Relaxed structures from a DFT study of Hf(OtBu)4 adsorbed on TiN(111), with a full layer of O in the places of the next N, and H on one O in three

They can include metastable forms and reference structures, such as a clean host or a free molecule. Learned potentials proposed many of the starting structures, and made any amorphous part.

A slab (C16H43HfN63O46Ti84), relaxed in r2SCAN+rVV10 with the first 84 atoms held:
253
Lattice="13.6884 0 0 -6.8442 11.8545 0 0 0 34" pbc="T T F"
O 4.563 0 5
O 1.629 0.565 5
O 12.385 1.129 5
O 9.452 1.694 5
O 6.518 2.258 5
O 3.585 2.822 5
O 0.652 3.387 5
O -2.281 3.951 5
O 8.474 4.516 5
O 5.541 5.08 5
O 2.607 5.645 5
O -0.326 6.21 5
O -3.259 6.774 5
O 7.496 7.338 5
O 4.563 7.903 5
O 1.63 8.467 5
O -1.304 9.032 5
O -4.237 9.597 5
O 6.518 10.161 5
O 3.585 10.726 5
O 0.652 11.29 5
Ti 9.126 0 5.95
Ti 6.192 0.565 5.95
Ti 3.259 1.129 5.95
Ti 0.326 1.694 5.95
Ti 11.081 2.258 5.95
Ti 8.148 2.822 5.95
Ti 5.215 3.387 5.95
Ti 2.281 3.951 5.95
Ti -0.652 4.516 5.95
Ti 10.103 5.08 5.95
Ti 7.17 5.645 5.95
Ti 4.237 6.21 5.95
Ti 1.304 6.774 5.95
Ti -1.63 7.338 5.95
Ti -4.563 7.903 5.95
Ti 6.192 8.467 5.95
Ti 3.259 9.032 5.95
Ti 0.326 9.597 5.95
Ti -2.607 10.161 5.95
Ti -5.541 10.726 5.95
Ti 5.215 11.29 5.95
N 0 0 7.17
N 10.755 0.565 7.17
N 7.822 1.129 7.17
N 4.889 1.694 7.17
N 1.956 2.258 7.17
N -0.978 2.822 7.17
N 9.777 3.387 7.17
N 6.844 3.951 7.17
N 3.911 4.516 7.17
N 0.978 5.08 7.17
N -1.956 5.645 7.17
N 8.8 6.21 7.17
N 5.867 6.774 7.17
N 2.933 7.338 7.17
N 0 7.903 7.17
N -2.933 8.467 7.17
N 7.822 9.032 7.17
N 4.889 9.597 7.17
N 1.956 10.161 7.17
N -0.978 10.726 7.17
N -3.911 11.29 7.17
Ti 4.563 0 8.389
Ti 1.629 0.565 8.389
Ti 12.385 1.129 8.389
Ti 9.452 1.694 8.389
Ti 6.518 2.258 8.389
Ti 3.585 2.822 8.389
Ti 0.652 3.387 8.389
Ti -2.281 3.951 8.389
Ti 8.474 4.516 8.389
Ti 5.541 5.08 8.389
Ti 2.607 5.645 8.389
Ti -0.326 6.21 8.389
Ti -3.259 6.774 8.389
Ti 7.496 7.338 8.389
Ti 4.563 7.903 8.389
Ti 1.63 8.467 8.389
Ti -1.304 9.032 8.389
Ti -4.237 9.597 8.389
Ti 6.518 10.161 8.389
Ti 3.585 10.726 8.389
Ti 0.652 11.29 8.389
N 9.125 0.004 9.613
N 6.2 0.565 9.61
N 3.264 1.126 9.615
N 0.327 1.694 9.613
N 11.086 2.259 9.616
N 8.15 2.82 9.612
N 5.216 3.388 9.613
N 2.291 3.95 9.613
N -0.65 4.51 9.612
N 10.102 5.082 9.61
N 7.176 5.644 9.614
N 4.239 6.204 9.61
N 1.304 6.775 9.611
N -1.623 7.338 9.611
N 9.126 7.898 9.613
N 6.192 8.466 9.615
N 3.268 9.033 9.613
N 0.328 9.593 9.611
N -2.61 10.164 9.613
N -5.535 10.725 9.613
N 5.217 11.288 9.613
Ti 10.765 0.558 10.831
Ti 4.901 1.691 10.839
Ti 1.954 2.253 10.831
Ti 9.779 3.388 10.838
Ti 6.849 3.949 10.826
Ti 0.986 5.074 10.831
Ti -1.952 5.641 10.83
Ti 5.872 6.767 10.837
Ti 2.941 7.336 10.831
Ti 0.006 7.902 10.844
Ti -2.93 8.464 10.831
Ti 7.828 9.037 10.832
Ti 1.963 10.16 10.831
Ti -0.975 10.726 10.831
Ti -6.837 11.851 10.836
Ti 7.827 1.137 10.859
Ti -0.973 2.816 10.851
Ti 3.924 4.511 10.858
Ti 8.799 6.203 10.86
Ti 4.899 9.597 10.851
Ti -3.909 11.292 10.851
N 1.648 0.554 12.074
N 12.389 1.142 12.074
N 9.447 1.688 12.066
N 6.531 2.252 12.064
N 3.593 2.829 12.067
N 0.654 3.382 12.07
N -2.272 3.941 12.067
N 8.476 4.523 12.064
N 5.538 5.072 12.064
N 2.624 5.632 12.063
N -0.32 6.218 12.059
N -3.27 6.767 12.062
N 7.507 7.329 12.066
N 4.572 7.909 12.067
N 1.623 8.461 12.058
N -1.29 9.022 12.059
N -4.234 9.598 12.071
N 6.509 10.151 12.073
N 3.594 10.722 12.07
N 0.659 11.302 12.063
N -2.287 11.852 12.067
Ti 0.397 1.64 13.248
Ti 8.156 2.885 13.242
Ti 5.275 3.347 13.243
Ti -0.635 4.588 13.237
Ti 7.115 5.615 13.245
Ti 1.368 6.721 13.235
Ti -1.702 7.311 13.239
Ti 3.19 9.002 13.239
Ti 0.345 9.671 13.238
Ti -2.544 10.111 13.236
Ti 6.136 0.542 13.256
Ti 3.296 1.211 13.26
Ti 10.992 2.241 13.262
Ti 2.227 3.931 13.27
Ti 10.155 5.039 13.253
Ti 4.253 6.268 13.256
Ti -4.548 7.958 13.267
Ti 6.255 8.395 13.258
Ti -5.618 10.692 13.253
Ti 5.232 11.372 13.251
Ti 2.33 11.814 13.265
O 10.758 0.563 14.273
O 7.82 1.152 14.326
O 4.907 1.688 14.276
O 1.968 2.257 14.273
O 9.781 3.394 14.275
O 3.947 4.506 14.327
O 0.976 5.08 14.252
O -1.946 5.641 14.261
O 8.786 6.184 14.328
O 5.867 6.762 14.276
O 2.941 7.335 14.262
O -2.918 8.471 14.252
O 7.83 9.023 14.274
O 1.965 10.147 14.251
O -0.971 10.721 14.263
O -6.837 11.852 14.271
O -0.972 2.82 14.381
O 0.006 7.899 14.375
O 4.894 9.591 14.38
O -3.903 11.285 14.382
O 6.853 3.947 14.505
H 7.712 1.449 15.305
H -0.966 2.818 15.343
H 4.263 4.45 15.304
H 8.586 5.939 15.307
H 0.007 7.896 15.337
H 4.892 9.589 15.343
H -3.901 11.279 15.344
H 2.655 5.898 16.066
H -3.026 6.581 16.059
H 0.451 11.179 16.064
H 2.138 11.655 16.346
H 2.206 4.205 16.355
H -4.252 7.829 16.357
O 7.472 2.023 16.652
O 4.89 4.373 16.652
O 8.219 5.43 16.654
Hf 6.859 3.942 16.829
C 2.565 5.122 16.823
C -3.644 7.052 16.82
C 1.169 11.496 16.819
H 10.634 4.505 17.247
H 5.5 0.351 17.256
H 4.459 6.922 17.25
H 1.812 5.443 17.547
H -2.98 7.535 17.541
H 1.28 10.683 17.541
C 7.549 0.884 17.562
C 3.874 4.889 17.563
C 9.181 6.043 17.562
C 6.14 0.645 18.091
H 9.574 1.269 18.143
H 3.173 2.952 18.147
C 10.073 4.924 18.086
C 4.387 6.224 18.088
H 7.868 7.629 18.15
H 5.728 1.547 18.539
H 9.486 4.129 18.539
H 5.373 6.12 18.534
C 8.592 1.207 18.619
C 3.623 3.827 18.622
C 8.397 6.798 18.623
O 6.863 3.942 18.808
H -2.905 5.298 18.828
H 3.708 6.644 18.835
H -0.717 11.702 18.839
H 8.378 2.156 19.091
H 4.55 3.525 19.089
H 7.669 6.152 19.095
H 8.629 0.426 19.383
H 2.936 4.194 19.388
H 9.064 7.206 19.386
C 6.864 3.94 20.258
H 6.908 1.77 20.519
H 5.276 2.449 20.509
H 8.948 3.306 20.519
H 4.964 4.99 20.518
H 8.726 5.059 20.52
H 6.37 6.061 20.512
C 6.306 2.625 20.816
C 8.282 4.114 20.819
C 6.005 5.081 20.817
H 6.319 2.681 21.906
H 8.223 4.101 21.909
H 6.046 5.042 21.907

A slab (C16H43HfN63O46Ti84), relaxed in r2SCAN+rVV10 with the first 84 atoms held:
253
Lattice="13.6884 0 0 -6.8442 11.8545 0 0 0 34" pbc="T T F"
O 4.563 0 5
O 1.629 0.565 5
O 12.385 1.129 5
O 9.452 1.694 5
O 6.518 2.258 5
O 3.585 2.822 5
O 0.652 3.387 5
O -2.281 3.951 5
O 8.474 4.516 5
O 5.541 5.08 5
O 2.607 5.645 5
O -0.326 6.21 5
O -3.259 6.774 5
O 7.496 7.338 5
O 4.563 7.903 5
O 1.63 8.467 5
O -1.304 9.032 5
O -4.237 9.597 5
O 6.518 10.161 5
O 3.585 10.726 5
O 0.652 11.29 5
Ti 9.126 0 5.95
Ti 6.192 0.565 5.95
Ti 3.259 1.129 5.95
Ti 0.326 1.694 5.95
Ti 11.081 2.258 5.95
Ti 8.148 2.822 5.95
Ti 5.215 3.387 5.95
Ti 2.281 3.951 5.95
Ti -0.652 4.516 5.95
Ti 10.103 5.08 5.95
Ti 7.17 5.645 5.95
Ti 4.237 6.21 5.95
Ti 1.304 6.774 5.95
Ti -1.63 7.338 5.95
Ti -4.563 7.903 5.95
Ti 6.192 8.467 5.95
Ti 3.259 9.032 5.95
Ti 0.326 9.597 5.95
Ti -2.607 10.161 5.95
Ti -5.541 10.726 5.95
Ti 5.215 11.29 5.95
N 0 0 7.17
N 10.755 0.565 7.17
N 7.822 1.129 7.17
N 4.889 1.694 7.17
N 1.956 2.258 7.17
N -0.978 2.822 7.17
N 9.777 3.387 7.17
N 6.844 3.951 7.17
N 3.911 4.516 7.17
N 0.978 5.08 7.17
N -1.956 5.645 7.17
N 8.8 6.21 7.17
N 5.867 6.774 7.17
N 2.933 7.338 7.17
N 0 7.903 7.17
N -2.933 8.467 7.17
N 7.822 9.032 7.17
N 4.889 9.597 7.17
N 1.956 10.161 7.17
N -0.978 10.726 7.17
N -3.911 11.29 7.17
Ti 4.563 0 8.389
Ti 1.629 0.565 8.389
Ti 12.385 1.129 8.389
Ti 9.452 1.694 8.389
Ti 6.518 2.258 8.389
Ti 3.585 2.822 8.389
Ti 0.652 3.387 8.389
Ti -2.281 3.951 8.389
Ti 8.474 4.516 8.389
Ti 5.541 5.08 8.389
Ti 2.607 5.645 8.389
Ti -0.326 6.21 8.389
Ti -3.259 6.774 8.389
Ti 7.496 7.338 8.389
Ti 4.563 7.903 8.389
Ti 1.63 8.467 8.389
Ti -1.304 9.032 8.389
Ti -4.237 9.597 8.389
Ti 6.518 10.161 8.389
Ti 3.585 10.726 8.389
Ti 0.652 11.29 8.389
N 9.125 0.002 9.612
N 6.199 0.565 9.613
N 3.262 1.125 9.613
N 0.325 1.695 9.613
N 11.088 2.259 9.613
N 8.15 2.818 9.613
N 5.214 3.388 9.613
N 2.288 3.952 9.613
N -0.65 4.512 9.612
N 10.102 5.081 9.613
N 7.177 5.644 9.613
N 4.239 6.205 9.612
N 1.302 6.775 9.612
N -1.623 7.338 9.612
N -4.561 7.899 9.612
N 6.192 8.469 9.612
N 3.266 9.032 9.612
N 0.328 9.592 9.611
N -2.609 10.163 9.613
N -5.534 10.726 9.613
N 5.217 11.286 9.612
Ti 10.76 0.563 10.833
Ti 4.895 1.69 10.837
Ti 1.96 2.256 10.835
Ti 9.782 3.382 10.836
Ti 6.85 3.948 10.836
Ti 0.983 5.077 10.835
Ti -1.951 5.643 10.835
Ti 5.872 6.77 10.833
Ti 2.937 7.337 10.832
Ti -2.927 8.463 10.834
Ti 7.826 9.03 10.834
Ti 4.895 9.595 10.849
Ti 1.961 10.158 10.831
Ti -0.973 10.726 10.833
Ti -6.838 11.851 10.834
Ti 7.827 1.128 10.852
Ti -0.972 2.822 10.852
Ti 3.916 4.514 10.852
Ti 8.805 6.209 10.85
Ti 0.005 7.902 10.851
Ti -3.907 11.289 10.851
N 1.643 0.554 12.068
N 12.391 1.139 12.068
N 9.443 1.689 12.067
N 6.533 2.247 12.072
N 3.591 2.832 12.068
N 0.644 3.381 12.069
N -2.268 3.941 12.068
N 8.479 4.521 12.069
N 5.532 5.075 12.065
N 2.619 5.635 12.067
N -0.32 6.219 12.069
N -3.267 6.768 12.067
N 7.509 7.329 12.066
N 4.569 7.914 12.066
N 1.623 8.46 12.063
N -1.292 9.02 12.065
N -4.231 9.606 12.067
N 6.51 10.155 12.067
N 3.598 10.716 12.065
N 0.656 11.301 12.065
N -2.286 11.849 12.068
Ti 3.278 1.204 13.248
Ti 0.392 1.639 13.249
Ti 5.278 3.336 13.245
Ti 10.167 5.028 13.244
Ti 7.097 5.618 13.245
Ti 4.256 6.288 13.249
Ti 6.257 8.414 13.249
Ti 3.183 9.005 13.249
Ti 0.343 9.669 13.236
Ti -2.541 10.107 13.246
Ti 5.233 11.367 13.25
Ti 2.34 11.808 13.242
Ti 6.125 0.539 13.262
Ti 11.006 2.229 13.25
Ti 8.163 2.891 13.265
Ti 2.208 3.923 13.252
Ti -0.633 4.594 13.253
Ti 1.368 6.72 13.251
Ti -1.705 7.309 13.254
Ti -4.544 7.98 13.251
Ti -5.616 10.697 13.252
O 10.762 0.56 14.265
O 4.897 1.69 14.272
O 1.964 2.253 14.275
O 9.786 3.383 14.268
O 6.849 3.949 14.272
O 0.986 5.077 14.271
O -1.951 5.64 14.271
O 5.872 6.771 14.265
O 2.94 7.338 14.269
O -2.926 8.465 14.269
O 7.828 9.027 14.27
O 1.962 10.157 14.255
O -0.972 10.721 14.267
O -6.837 11.851 14.271
O 7.833 1.113 14.41
O -0.974 2.818 14.383
O 3.917 4.522 14.373
O 8.804 6.207 14.37
O 0.005 7.906 14.382
O 4.89 9.596 14.382
O -3.906 11.28 14.37
H -0.987 2.814 15.345
H 3.918 4.507 15.337
H 8.804 6.182 15.334
H 0.009 7.937 15.344
H 4.878 9.605 15.345
H -3.889 11.295 15.334
H 7.866 1.067 15.38
H 0.492 10.393 16.232
H 6.898 5.292 16.316
H 2.939 11.249 16.256
H 9.34 4.391 16.403
H 4.593 2.953 16.477
H 4.283 0.489 16.555
H 2.859 3.203 16.785
H 2.541 0.689 16.906
H 7.442 6.801 17.092
H 9.869 5.897 17.212
C 3.539 0.599 17.349
C 3.838 3.086 17.257
C 7.089 5.781 17.272
H 0.974 9.09 17.339
C 0.617 10.123 17.279
C 2.989 10.979 17.309
C 9.444 4.899 17.364
H 3.379 9.959 17.39
O 7.973 0.548 17.788
H 4.074 3.979 17.84
H 6.141 5.848 17.811
H -0.356 10.188 17.773
H 3.68 11.659 17.812
H 10.158 4.327 17.962
C 1.61 11.064 17.954
H -3.276 11.573 17.993
C 8.098 4.971 18.079
C 3.858 1.854 18.159
O 7.599 3.65 18.185
O 5.16 1.712 18.689
Hf 7.063 1.933 18.836
H 1.86 2.123 18.957
C 2.884 2.012 19.321
H 8.65 6.564 19.443
C 1.711 10.741 19.442
C 8.262 5.544 19.483
H 2.095 9.728 19.588
H 3.142 2.894 19.909
H 0.73 10.804 19.921
H 2.382 11.442 19.944
H 2.929 1.136 19.97
H 7.3 5.559 19.999
H 8.955 4.93 20.061
O 7.492 1.796 20.7
H 5.087 1.511 21.745
H -0.865 11.847 21.921
C 7.204 1.765 22.088
H 6.273 3.712 22.057
C 5.891 1.016 22.293
H 8.444 0.027 22.412
H 8.012 3.745 22.389
H 9.292 1.57 22.599
C 7.084 3.203 22.581
C 8.353 1.047 22.788
H 5.622 0.977 23.351
H 6.876 3.234 23.653
H 8.187 1.006 23.866

A slab (C16H43HfN63O46Ti84), relaxed in r2SCAN+rVV10 with the first 84 atoms held:
253
Lattice="13.6884 0 0 -6.8442 11.8545 0 0 0 34" pbc="T T F"
O 4.563 0 5
O 1.629 0.565 5
O 12.385 1.129 5
O 9.452 1.694 5
O 6.518 2.258 5
O 3.585 2.822 5
O 0.652 3.387 5
O -2.281 3.951 5
O 8.474 4.516 5
O 5.541 5.08 5
O 2.607 5.645 5
O -0.326 6.21 5
O -3.259 6.774 5
O 7.496 7.338 5
O 4.563 7.903 5
O 1.63 8.467 5
O -1.304 9.032 5
O -4.237 9.597 5
O 6.518 10.161 5
O 3.585 10.726 5
O 0.652 11.29 5
Ti 9.126 0 5.95
Ti 6.192 0.565 5.95
Ti 3.259 1.129 5.95
Ti 0.326 1.694 5.95
Ti 11.081 2.258 5.95
Ti 8.148 2.822 5.95
Ti 5.215 3.387 5.95
Ti 2.281 3.951 5.95
Ti -0.652 4.516 5.95
Ti 10.103 5.08 5.95
Ti 7.17 5.645 5.95
Ti 4.237 6.21 5.95
Ti 1.304 6.774 5.95
Ti -1.63 7.338 5.95
Ti -4.563 7.903 5.95
Ti 6.192 8.467 5.95
Ti 3.259 9.032 5.95
Ti 0.326 9.597 5.95
Ti -2.607 10.161 5.95
Ti -5.541 10.726 5.95
Ti 5.215 11.29 5.95
N 0 0 7.17
N 10.755 0.565 7.17
N 7.822 1.129 7.17
N 4.889 1.694 7.17
N 1.956 2.258 7.17
N -0.978 2.822 7.17
N 9.777 3.387 7.17
N 6.844 3.951 7.17
N 3.911 4.516 7.17
N 0.978 5.08 7.17
N -1.956 5.645 7.17
N 8.8 6.21 7.17
N 5.867 6.774 7.17
N 2.933 7.338 7.17
N 0 7.903 7.17
N -2.933 8.467 7.17
N 7.822 9.032 7.17
N 4.889 9.597 7.17
N 1.956 10.161 7.17
N -0.978 10.726 7.17
N -3.911 11.29 7.17
Ti 4.563 0 8.389
Ti 1.629 0.565 8.389
Ti 12.385 1.129 8.389
Ti 9.452 1.694 8.389
Ti 6.518 2.258 8.389
Ti 3.585 2.822 8.389
Ti 0.652 3.387 8.389
Ti -2.281 3.951 8.389
Ti 8.474 4.516 8.389
Ti 5.541 5.08 8.389
Ti 2.607 5.645 8.389
Ti -0.326 6.21 8.389
Ti -3.259 6.774 8.389
Ti 7.496 7.338 8.389
Ti 4.563 7.903 8.389
Ti 1.63 8.467 8.389
Ti -1.304 9.032 8.389
Ti -4.237 9.597 8.389
Ti 6.518 10.161 8.389
Ti 3.585 10.726 8.389
Ti 0.652 11.29 8.389
N 9.128 0.001 9.61
N 6.199 0.563 9.612
N 3.259 1.124 9.611
N 0.325 1.693 9.614
N 11.088 2.256 9.615
N 8.151 2.82 9.609
N 5.214 3.384 9.611
N 2.289 3.951 9.614
N -0.649 4.511 9.612
N 10.099 5.084 9.611
N 7.173 5.644 9.613
N 4.236 6.208 9.615
N 1.304 6.776 9.611
N -1.624 7.338 9.608
N -4.559 7.904 9.612
N 6.196 8.468 9.614
N 3.266 9.035 9.618
N 0.33 9.594 9.611
N -2.608 10.164 9.615
N -5.533 10.727 9.616
N 5.217 11.284 9.615
Ti 10.765 0.556 10.836
Ti 7.829 1.124 10.848
Ti 4.888 1.68 10.836
Ti 1.958 2.257 10.839
Ti 9.784 3.389 10.829
Ti 6.847 3.956 10.829
Ti 3.926 4.509 10.844
Ti 0.988 5.075 10.829
Ti -1.96 5.639 10.825
Ti 8.8 6.217 10.838
Ti 5.869 6.772 10.839
Ti 2.938 7.335 10.838
Ti -2.925 8.466 10.836
Ti 7.824 9.033 10.84
Ti 1.958 10.165 10.84
Ti -0.975 10.724 10.822
Ti -6.837 11.849 10.841
Ti -0.972 2.821 10.854
Ti 0.004 7.909 10.856
Ti 4.901 9.589 10.852
Ti -3.899 11.288 10.86
N 6.531 2.255 12.046
N 1.649 0.551 12.075
N 12.393 1.139 12.072
N 9.445 1.685 12.059
N 3.589 2.835 12.065
N 0.644 3.379 12.067
N -2.271 3.939 12.062
N 8.479 4.517 12.065
N 5.527 5.077 12.066
N 2.609 5.644 12.075
N -0.316 6.215 12.054
N -3.264 6.77 12.063
N 7.513 7.328 12.071
N 4.567 7.919 12.074
N 1.63 8.453 12.057
N -1.293 9.029 12.052
N -4.227 9.607 12.069
N 6.511 10.158 12.077
N 3.587 10.726 12.077
N 0.657 11.286 12.064
N -2.276 11.848 12.071
Ti 6.187 0.582 13.218
Ti 11.004 2.232 13.249
Ti 5.273 3.33 13.236
Ti 2.204 3.929 13.247
Ti -0.636 4.59 13.234
Ti 10.165 5.028 13.236
Ti 7.096 5.611 13.24
Ti -1.656 7.324 13.247
Ti 0.362 9.589 13.234
Ti -2.56 10.11 13.22
Ti 3.289 1.209 13.253
Ti 0.394 1.639 13.252
Ti 8.16 2.836 13.276
Ti 4.251 6.293 13.25
Ti 1.317 6.764 13.309
Ti -4.528 7.98 13.255
Ti 6.261 8.412 13.253
Ti 3.18 9.021 13.251
Ti -5.614 10.7 13.265
Ti 5.228 11.367 13.253
Ti 2.296 11.844 13.294
O 10.756 0.561 14.272
O 7.819 1.139 14.297
O 4.9 1.684 14.26
O 1.969 2.256 14.275
O 9.78 3.393 14.265
O 6.856 3.943 14.262
O 0.982 5.079 14.268
O -1.955 5.645 14.258
O 5.874 6.766 14.272
O 2.932 7.337 14.272
O -0.01 7.894 14.295
O -2.914 8.464 14.267
O 7.838 9.025 14.277
O 1.948 10.169 14.291
O -6.838 11.853 14.283
O -0.974 2.822 14.381
O 3.916 4.513 14.379
O 8.802 6.203 14.381
O 4.89 9.592 14.39
O -3.873 11.288 14.377
O -0.921 10.713 14.506
H -0.977 2.82 15.343
H 3.908 4.505 15.342
H 8.774 6.189 15.343
H -3.755 11.256 15.336
H 4.871 9.588 15.353
H 7.196 1.155 15.645
H -0.541 8.165 15.621
H -0.659 5.847 16.126
H 5.769 3.521 16.207
H 8.126 3.214 16.283
H -2.91 6.846 16.256
H 2.34 8.796 16.354
H 2.876 11.342 16.388
O 6.675 0.94 16.506
O -0.919 8.543 16.509
Hf -0.767 10.701 16.536
H -5.311 11.019 16.497
H -4.571 9.476 16.937
H 4.634 2.447 17.046
H 2.718 1.235 17.079
C 5.565 3.001 17.143
C -0.378 6.254 17.096
H 0.68 6.516 17.066
O -2.537 11.007 17.249
C 8.045 2.787 17.282
C -2.712 7.127 17.29
C -4.891 10.443 17.325
H 8.891 2.121 17.444
C 2.512 8.803 17.431
C 6.721 2.061 17.458
C -1.236 7.457 17.45
H -3.327 7.988 17.549
C 3.008 11.246 17.467
H 3.572 8.605 17.618
O 0.759 10.432 17.688
H 4.059 11.022 17.67
H 9.622 0.348 17.935
H 5.464 3.739 17.943
H -0.522 5.479 17.852
H -2.977 6.294 17.946
H 1.942 7.99 17.879
H 8.101 3.603 18.007
C 2.111 10.148 18.031
H -5.704 10.28 18.035
C -3.739 11.179 18.017
C 2.775 0.812 18.085
H 1.803 0.95 18.564
H 3.521 1.36 18.66
C 6.598 1.461 18.847
H 5.674 0.887 18.942
C -0.928 7.952 18.852
H 0.142 8.076 18.994
H -1.41 8.909 19.05
H 7.436 0.798 19.056
H -3.425 9.531 19.39
C -3.516 10.617 19.417
H 6.579 2.26 19.591
H -1.299 7.227 19.579
C 2.222 10.114 19.554
H 3.249 9.893 19.854
H -2.609 11.035 19.859
H 1.57 9.349 19.976
H 1.941 11.078 19.981
H -4.361 10.87 20.061

The free adsorbate (C16H36HfO4), relaxed in r2SCAN+rVV10:
57
C16H36HfO4
Hf -0.342 -0.298 -0.363
C 1.324 -0.096 3.28
C -0.165 -0.087 2.947
C -0.816 1.209 3.418
C -0.862 -1.298 3.559
O -0.303 -0.162 1.545
H 1.486 -0.04 4.358
H 1.787 -1.011 2.906
H 1.818 0.757 2.81
H -0.329 2.065 2.945
H -0.735 1.319 4.501
H -1.872 1.218 3.145
H -1.919 -1.299 3.286
H -0.784 -1.286 4.648
H -0.409 -2.219 3.188
C -2.397 2.605 -0.659
C -3.053 1.282 -1.05
C -3.617 1.361 -2.464
C -4.144 0.91 -0.051
O -2.071 0.262 -1.028
H -1.974 2.532 0.348
H -1.592 2.843 -1.358
H -3.117 3.426 -0.667
H -4.392 2.127 -2.535
H -2.822 1.602 -3.171
H -4.048 0.4 -2.747
H -4.583 -0.052 -0.319
H -3.719 0.828 0.952
H -4.935 1.663 -0.033
C 2.05 2.311 -2.617
C 2.084 1.781 -1.187
C 3.408 1.081 -0.899
C 1.842 2.907 -0.186
O 1.046 0.832 -1.047
H 2.837 3.05 -2.779
H 2.19 1.491 -3.323
H 1.085 2.778 -2.819
H 3.552 0.251 -1.594
H 3.407 0.684 0.119
H 4.249 1.77 -1.002
H 2.626 3.665 -0.248
H 0.881 3.385 -0.384
H 1.825 2.506 0.83
C 1.887 -3.076 0.129
C 0.863 -3.211 -0.997
C 0.065 -4.501 -0.844
C 1.554 -3.158 -2.356
O -0.043 -2.126 -0.92
H 2.603 -3.9 0.118
H 2.441 -2.139 0.023
H 1.379 -3.071 1.096
H 0.717 -5.375 -0.908
H -0.688 -4.568 -1.63
H -0.444 -4.514 0.121
H 2.263 -3.981 -2.47
H 2.094 -2.215 -2.464
H 0.813 -3.224 -3.154
